Relaxed structures: amorphous In77Zn16Ga7 oxide

A learned potential made each cell by melting and quenching, and DFT then relaxed it at 0 K.

A cell of the glass, with its volume free (Ga3In31O57Zn6), relaxed in r2SCAN+rVV10:
97
Lattice="10.8509 0 0 0 10.8509 0 0 0 10.8509" pbc="T T T"
In 10.588 8.55 0.027
O 10.623 10.537 0.045
O 2.308 1.394 0.161
O 3.267 9.013 0.153
In 5.405 9.038 0.24
O 5.158 0.301 0.316
In 7.908 6.395 0.384
O 1.666 4.791 0.528
In 9.057 3.396 0.758
O 7.295 2.331 0.895
O 4.095 6.237 1.032
O 4.387 3.347 1.207
O 6.819 7.988 1.249
O 1.256 7.724 1.384
Zn 0.626 0.834 1.501
Zn 3.8 1.344 1.485
O 9.385 7.685 1.506
O 9.377 5.114 1.849
O 6.672 5.105 1.977
In 2.972 4.729 2.216
In 2.731 9.038 2.283
O 2.32 0.21 2.496
In 6.09 2.953 2.518
In 10.829 6.521 2.577
In 5.537 6.844 2.646
O 10.68 2.309 2.748
O 4.791 8.862 2.717
In 8.503 8.748 3.005
O 10.245 10.284 3.042
O 4.942 1.266 3.138
O 7.607 10.528 3.457
In 8.066 5.081 3.602
O 1.445 5.486 3.567
In 9.222 1.116 3.726
O 7.966 2.846 3.68
O 2.786 3.192 3.717
O 4.145 5.746 3.76
O 7.278 7.109 4.02
O 10.069 7.79 4.146
O 2.034 8.375 4.139
In 5.706 10.308 4.081
In 0.612 3.609 4.18
In 3.06 1.087 4.309
O 5.878 3.781 4.587
O 9.817 4.957 4.668
In 0.438 9.587 4.727
Ga 4.086 3.901 5.014
In 2.851 6.747 5.115
O 1.24 0.583 5.27
O 4.07 10.359 5.263
Ga 7.254 2.761 5.492
O 8.977 1.424 5.816
In 10.218 6.625 5.855
O 3.603 2.308 6.038
Zn 7.053 7.456 5.989
O 0.802 3.285 6.224
O 6.656 9.409 6.204
O 6.289 1.463 6.348
O 3.543 5.102 6.264
O 1.262 6.459 6.631
O 10.691 8.833 6.645
O 8.127 3.869 6.742
O 3.566 7.988 6.83
O 6.081 6.073 6.891
In 7.785 0.23 7.136
In 1.808 1.418 7.098
O 8.637 6.775 7.147
In 4.7 9.884 7.168
In 9.851 2.893 7.316
Zn 4.794 2.353 7.552
In 2.027 4.64 7.551
In 1.642 8.457 7.614
Zn 9.123 8.39 8.045
O 2.524 10.378 7.982
In 4.794 6.906 8.208
O 0.075 1.387 8.261
In 7.245 4.964 8.261
O 2.665 2.826 8.523
O 4.982 0.677 8.56
O 0.216 4.349 8.66
O 8.794 10.099 8.659
O 8.242 1.699 8.904
O 5.73 3.419 8.988
O 5.213 8.798 8.991
O 3.363 5.665 9.141
Zn 10.156 5.843 9.248
O 1.009 7.609 9.396
Ga 9.784 0.705 9.562
In 3.34 0.019 9.843
O 6.206 6.111 9.801
O 9.213 7.388 9.771
In 6.423 1.604 9.974
O 8.568 4.735 9.983
In 1.345 3.078 10.154
In 4.827 4.675 10.481
In 2.43 6.804 10.701
O 10.43 2.171 10.814

A cell of the glass, with its volume free (Ga3In31O58Zn7), relaxed in r2SCAN+rVV10:
99
Lattice="10.8311 0 0 0 10.8311 0 0 0 10.8311" pbc="T T T"
O 6.822 0.478 0.044
O 5.026 2.872 0.299
O 2.453 5.334 0.355
In 0.063 0.89 0.627
In 7.664 9.466 0.587
In 4.384 9.02 0.925
O 1.611 2.449 1.024
O 0.212 7.494 0.991
O 7.253 4.334 1.055
Ga 5.7 1.405 1.211
Zn 8.837 3.288 1.321
Ga 6.601 6.341 1.423
O 9.37 10.251 1.368
O 8.351 6.889 1.489
O 1.431 10.431 1.546
O 10.372 4.611 1.601
O 4.425 0.138 1.686
O 6.26 8.451 1.777
In 3.502 5.753 2.055
O 9.924 1.983 2.367
O 3.366 7.839 2.397
In 0.415 8.859 2.526
O 6.981 1.682 2.552
Zn 6.27 3.693 2.697
In 0.758 3.258 2.845
O 5.489 5.661 2.783
In 2.756 0.45 2.909
In 9.377 5.808 3.034
In 8.77 0.473 3.16
O 4.656 2.67 3.275
O 2.335 4.746 3.469
Zn 6.778 8.607 3.663
O 7.806 4.397 3.767
O 0.038 7.112 3.84
O 9.958 9.742 3.986
O 1.802 1.875 4.086
O 1.782 9.634 4.123
O 8.048 7.17 4.226
O 7.157 10.402 4.264
In 5.695 1.171 4.356
O 10.486 4.294 4.404
In 3.525 8.48 4.445
O 4.119 10.604 4.617
In 3.367 3.367 4.793
In 6.545 5.837 4.864
O 5.478 7.826 4.931
In 1.111 5.695 5.04
O 9.524 1.208 5.222
In 0.558 0.176 5.277
In 8.877 3.279 5.305
In 9.587 8.128 5.348
O 7.131 2.063 5.717
O 4.94 4.795 5.678
O 2.604 7.077 5.757
O 4.492 2.14 6.096
In 7.909 0.092 6.225
O 2.18 4.32 6.322
O 7.701 4.799 6.49
O 10.559 6.543 6.545
Zn 6.174 8.563 6.62
O 10.801 9.438 6.643
In 3.653 0.368 6.745
O 8.121 8.839 6.713
O 1.666 1.076 6.788
In 6.019 3.375 6.974
O 5.794 10.5 7.026
In 3.741 5.623 7.219
Zn 1.158 2.878 7.263
O 9.967 3.305 7.307
In 1.341 7.944 7.279
O 2.959 9.404 7.64
In 9.373 5.338 7.792
O 5.288 7.263 7.788
O 8.341 0.279 8.295
O 4.699 4.182 8.531
O 2.737 6.836 8.56
In 9.77 9.582 8.569
In 8.999 2.155 8.767
O 6.925 2.61 8.77
Ga 4.025 8.315 8.784
In 6.02 0.308 8.998
O 3.877 0.836 8.999
O 1.707 3.209 9.057
O 0.233 8.066 9.063
O 7.904 5.721 9.273
Zn 6.637 7.307 9.274
Zn 2.13 10.506 9.275
O 0.288 0.175 9.48
O 10.69 5.497 9.51
In 3.497 2.775 9.788
O 8.317 8.438 9.759
O 5.493 9.103 9.79
In 6.297 4.336 10.015
O 2.9 8.841 10.307
In 1.631 7.104 10.375
O 9.789 2.591 10.551
In 9.471 6.805 10.571
In 0.716 4.018 10.688
O 5.571 6.306 10.732

A cell of the glass, with its volume free (Ga3In31O57Zn6), relaxed in r2SCAN+rVV10:
97
Lattice="10.7442 0 0 0 10.7442 0 0 0 10.7442" pbc="T T T"
O 7.475 2.483 0.221
O 6.493 5.008 0.188
O 0.219 6.326 0.42
O 2.858 8.452 0.399
In 7.795 9.599 0.509
O 9.886 3.821 0.683
O 5.862 8.486 0.772
O 2.102 3.11 0.9
O 8.601 7.386 1.018
In 9.196 1.68 1.344
O 0.354 9.449 1.34
In 6.586 6.669 1.403
In 3.789 4.316 1.565
O 3.16 0.393 1.663
In 1.37 7.603 1.681
Zn 6.76 3.451 1.835
In 4.214 9.289 1.797
In 9.578 5.59 1.969
O 5.045 2.724 2.118
O 1.996 5.494 2.435
O 8.299 10.348 2.392
O 0.113 1.643 2.592
O 4.874 5.815 2.552
O 7.668 5.001 2.65
In 1.167 3.403 2.82
In 1.255 10.658 2.786
O 7.966 2.286 3.027
O 2.84 8.356 3.16
O 10.364 7.094 3.271
O 7.087 7.523 3.431
O 5.408 10.249 3.365
In 4.194 1.371 3.499
In 9.05 8.71 3.499
O 10.285 4.402 3.668
O 2.97 3.106 3.78
In 7.307 0.606 4.099
In 6.292 5.656 4.142
In 2.939 6.332 4.105
O 10.659 9.85 4.239
O 2.529 0.384 4.396
In 8.756 3.348 4.661
In 5.9 8.663 4.739
O 4.719 6.728 5.039
In 0.073 6.026 5.107
Zn 2.56 9.313 5.141
O 7.803 9.545 5.141
O 5.677 1.539 5.245
O 1.631 7.52 5.4
O 7.012 4.308 5.501
O 1.879 4.874 5.504
Zn 2.393 2.863 5.602
O 8.713 1.499 5.692
In 10.603 0.313 5.86
O 4.388 9.173 6.131
O 9.691 4.495 6.288
O 0.791 2.09 6.493
O 9.715 7.293 6.544
O 6.814 7.211 6.58
In 5.57 3.284 6.756
O 1.538 10.027 6.819
O 3.617 2.081 6.93
In 4.919 0.347 6.965
In 4.611 7.139 7.075
In 8.127 5.672 7.173
In 8.188 8.743 7.231
In 0.855 8.123 7.332
O 4.345 4.926 7.369
Zn 2.393 5.141 7.368
Ga 10.595 3.337 7.498
O 9.615 10.291 7.576
Zn 2.224 0.841 7.792
O 6.605 10.042 7.759
In 8.217 1.036 7.856
O 2.557 7.029 7.943
O 6.311 1.819 8.136
O 6.82 4.425 8.262
O 1.142 4.201 8.462
O 9.265 2.692 8.554
O 3.934 10.714 8.895
O 9.19 5.745 9.032
O 5.032 7.259 9.098
O 0.189 8.275 9.302
In 5.059 4.946 9.408
O 8.09 8.457 9.408
In 5.463 9.272 9.437
O 1.358 1.039 9.533
Zn 3.074 7.215 9.793
In 8.276 4.079 9.874
Ga 6.038 1.773 10.017
Ga 9.482 7.279 10.027
O 4.548 2.849 10.075
In 0.221 10.172 10.073
O 9.144 0.331 10.47
In 1.082 4.533 10.47
O 3.222 5.34 10.453
In 3.094 1.413 10.59
O 6.09 0.095 10.7

A cell of the glass, with its volume free (Ga2In32O58Zn7), relaxed in r2SCAN+rVV10:
99
Lattice="10.933 0 0 0 10.933 0 0 0 10.933" pbc="T T T"
Zn 7.186 10.173 0.063
In 4.483 1.375 0.226
O 10.633 5.503 0.341
O 2.518 8.08 0.323
O 8.914 0.25 0.469
O 8.395 3.065 0.488
O 0.722 10.893 0.512
Zn 2.381 4.315 0.603
Zn 6.691 4.25 0.555
In 4.142 6.714 0.898
O 10.395 8.315 0.887
O 7.814 5.887 0.955
O 3.939 10.542 1.099
O 5.932 2.42 1.339
O 3.042 2.624 1.425
In 1.075 1.784 1.512
In 2.101 9.681 1.609
Zn 10.03 10.025 1.636
In 9.403 4.449 1.835
O 5.294 5.087 1.759
In 0.681 6.801 1.783
In 7.885 1.615 1.943
O 6.992 10.552 2.018
O 2.491 5.713 2.063
O 5.264 7.899 2.238
O 10.253 2.435 2.442
In 6.758 6.49 2.717
In 5.146 9.978 2.67
In 4.618 3.274 2.759
O 1.549 0.288 2.995
O 1.435 8.274 3.054
O 7.74 4.59 3.205
O 10.558 5.571 3.181
O 8.284 7.906 3.313
O 9.861 10.359 3.509
Zn 7.964 9.809 3.597
O 4.676 1.309 3.668
Zn 2.848 5.865 3.978
O 7.852 1.714 4.056
In 10.414 1.417 4.294
O 3.931 9.633 4.251
O 3.955 4.202 4.466
In 0.339 9.146 4.551
In 2.866 0.461 4.681
O 6.255 6.862 4.899
In 8.051 3.67 4.983
O 1.419 1.945 5.069
O 6.752 10.09 5.096
In 5.947 1.417 5.311
In 10.617 5.285 5.254
In 8.254 7.358 5.292
O 1.675 5.175 5.426
O 10.007 3.191 5.51
O 3.698 6.89 5.544
O 10.43 7.565 5.638
In 5.033 8.555 5.579
O 1.684 9.991 5.815
In 5.231 5.297 5.888
In 2.6 3.27 6.05
O 6.283 3.491 5.969
O 9.877 0.368 6.061
O 8.665 5.472 6.141
O 3.919 1.329 6.433
In 8.081 10.522 6.857
In 2.369 6.325 7.131
O 8.161 8.42 7.136
O 6.682 1.084 7.258
In 10.394 1.999 7.323
O 3.669 4.625 7.276
O 5.413 9.278 7.5
O 1.186 3.29 7.793
O 6.087 5.928 7.835
In 10.038 7.524 7.785
In 1.707 9.953 7.825
O 0.476 5.957 7.89
In 4.897 0.375 8.14
Zn 7.816 4.903 8.056
O 2.647 8.065 8.14
O 9.207 3.411 8.471
O 8.964 0.661 8.57
O 0.857 0.83 8.626
In 6.503 7.855 8.622
O 10.887 9.141 8.654
In 4.709 4.412 9.02
O 8.97 6.207 9.034
Ga 1.932 2.264 9.153
O 3.302 10.423 9.212
In 10.725 4.62 9.346
O 3.782 2.305 9.355
In 7.765 2.077 9.521
O 6.58 3.814 9.514
Ga 3.469 8.607 9.708
In 10.298 10.678 9.86
O 6.141 0.628 9.988
O 7.848 8.722 9.984
O 5.042 7.773 10.125
O 3.434 5.324 10.308
O 1.026 3.105 10.589
In 8.977 7.19 10.878

A cell of the glass, with its volume free (Ga3In31O58Zn7), relaxed in r2SCAN+rVV10:
99
Lattice="10.9055 0 0 0 10.9055 0 0 0 10.9055" pbc="T T T"
Zn 3.552 10.277 0.034
In 6.583 5.252 0.082
O 10.401 0.453 0.202
Zn 3.656 7.477 0.37
Ga 6.429 8.213 0.432
In 9.237 9.647 0.351
O 3.201 4.074 0.518
O 8.551 4.775 0.8
O 0.276 5.747 0.76
O 6.958 2.084 0.996
In 4.891 2.839 1.021
O 10.892 8.461 0.996
O 4.356 0.73 1.236
O 5.297 6.796 1.165
O 8.166 7.828 1.318
Zn 1.86 5.005 1.534
O 2.913 8.896 1.539
In 6.526 0.22 1.568
In 0.293 1.81 1.674
O 6.092 4.412 2.011
In 9.591 6.434 2.005
O 6.005 9.211 2.218
O 8.542 10.555 2.328
In 7.908 3.348 2.406
O 1.429 0.373 2.628
In 0.995 9.223 2.57
O 1.255 3.601 2.828
Zn 3.25 0.911 2.913
O 3.168 5.646 3.023
O 9.73 2.326 3.092
O 4.13 2.653 3.217
In 5.408 5.998 3.196
In 4.15 9.019 3.204
In 7.976 8.765 3.29
O 9.039 4.979 3.507
O 10.005 7.964 3.461
Ga 2.876 3.884 3.703
O 7.05 1.894 3.799
In 8.767 0.712 4.144
O 7.076 7.141 4.155
O 4.27 10.786 4.183
O 1.855 8.404 4.294
In 10.674 3.88 4.416
O 4.583 7.529 4.558
O 6.027 4.707 4.824
In 5.535 2.591 4.959
In 2.693 6.557 5.039
O 7.452 9.901 5.099
O 10.298 10.29 5.059
O 0.728 5.756 5.157
In 8.054 5.718 5.321
O 1.081 2.519 5.373
O 3.334 4.398 5.41
In 10.877 8.237 5.365
In 6.161 8.31 5.974
Zn 3.85 10.794 6.022
O 9.053 1.586 6.087
In 0.491 0.729 6.225
O 9.422 4.342 6.233
O 4.271 1.796 6.434
O 9.363 7.151 6.431
O 2.1 10.349 6.747
In 5.165 5.153 6.77
In 2.439 3.146 6.867
O 6.784 6.461 6.946
O 6.662 3.397 6.999
O 3.625 6.592 6.982
In 8.326 10.673 6.972
Ga 8.47 3.002 7.16
In 0.028 5.759 7.164
O 4.698 9.358 7.167
O 0.984 7.81 7.336
O 7.349 9.014 7.733
O 10.21 0.012 7.92
In 3.046 8.245 8.05
O 6.943 0.827 8.13
O 1.441 1.72 8.109
O 4.045 3.915 8.072
O 1.302 4.478 8.162
In 5.489 2.313 8.448
In 8.345 7.32 8.409
Zn 0.374 9.409 8.37
Zn 2.7 0.324 8.454
O 9.228 2.963 8.842
In 5.898 10.079 8.921
O 9.976 6.015 9.059
O 4.357 0.684 9.32
In 10.673 1.525 9.369
In 2.827 4.701 9.538
O 9.81 8.607 9.452
O 2.095 9.573 9.475
O 2.497 6.785 9.879
O 6.949 6.956 9.913
O 5.643 3.666 10.094
In 0.47 7.345 10.226
O 4.785 8.818 10.249
In 9.99 4.354 10.275
O 7.172 9.931 10.727
O 0.476 2.954 10.838

A cell of the glass, with its volume free (Ga3In31O57Zn6), relaxed in r2SCAN+rVV10:
97
Lattice="10.8152 0 0 0 10.8152 0 0 0 10.8152" pbc="T T T"
Ga 4.088 3.456 0.067
In 7.841 8.361 0.339
O 1.794 6.348 0.446
O 6.545 9.948 0.387
O 0.89 9.154 0.514
O 2.326 3.059 0.645
O 4.102 7.981 0.599
O 7.81 1.757 0.706
O 3.783 0.01 0.85
O 10.304 3.898 0.871
In 5.769 6.079 1.037
O 9.472 7.119 1.394
O 4.8 2.589 1.524
O 7.385 4.682 1.701
In 9.586 1.268 1.846
In 5.207 9.541 1.935
O 6.657 7.779 2.039
In 2.968 1.472 2.117
In 2.846 7.117 2.138
In 6.654 2.572 2.381
In 0.929 3.792 2.46
O 0.718 1.48 2.604
O 9.116 10.133 2.624
O 4.583 5.802 2.651
In 10.506 8.627 2.661
In 8.944 5.625 2.931
O 1.648 8.6 3.084
O 6.101 0.308 3.175
O 8.482 2.317 3.292
O 1.974 5.565 3.259
O 4.275 8.457 3.457
O 2.5 2.939 3.644
O 10.339 4.433 3.858
O 3.246 0.47 3.962
In 5.899 7.25 4.003
Zn 7.651 10.085 3.953
In 3.748 4.505 4.097
O 9.999 7.195 4.168
O 5.568 3.124 4.334
O 7.504 5.823 4.391
Zn 1.4 1.318 4.524
In 2.801 9.315 4.687
In 0.757 5.87 4.936
In 5.146 0.91 4.972
O 7.196 8.541 5.011
In 8.73 2 5.244
O 4.834 6.016 5.33
O 10.73 1.962 5.648
O 7.443 0.402 5.685
In 6.409 4.605 5.693
In 8.616 7.188 5.833
O 1.948 7.601 5.814
O 2.478 4.794 5.983
O 1.525 10.52 6.017
O 4.331 9.933 6.144
O 7.708 3.17 6.578
O 10.325 5.624 6.642
Zn 3.403 6.512 6.571
O 9.568 8.798 6.733
O 4.409 1.868 6.754
O 7.564 5.863 7.116
In 0.758 8.798 7.114
Ga 0.121 1.7 7.426
In 7.973 10.007 7.398
In 3.049 0.299 7.492
In 3.188 3.54 7.484
O 5.165 4.454 7.561
Zn 8.853 4.468 7.702
Zn 5.009 8.933 7.651
In 6.118 2.634 8.007
O 9.703 0.445 8.138
O 1.838 1.956 8.092
O 6.768 8.469 8.115
Ga 0.512 5.659 8.166
O 4.146 7.128 8.263
O 10.181 3.098 8.451
In 6.106 6.343 8.503
O 1.164 7.326 8.622
O 6.984 0.808 8.663
O 1.602 9.983 8.735
O 1.935 4.629 8.865
O 4.231 10.172 8.992
O 7.622 3.679 9.265
O 4.577 2.321 9.496
O 9.974 5.631 9.475
In 8.635 1.826 9.589
Zn 3.027 6.286 9.759
O 9.355 8.753 9.84
In 10.697 10.299 9.864
In 0.761 3.232 10.092
In 5.474 0.542 10.226
O 7.169 6.481 10.309
O 4.573 5.146 10.394
In 2.85 9.335 10.415
In 0.06 7.27 10.549
O 10.479 1.353 10.672
In 8.553 4.797 10.77
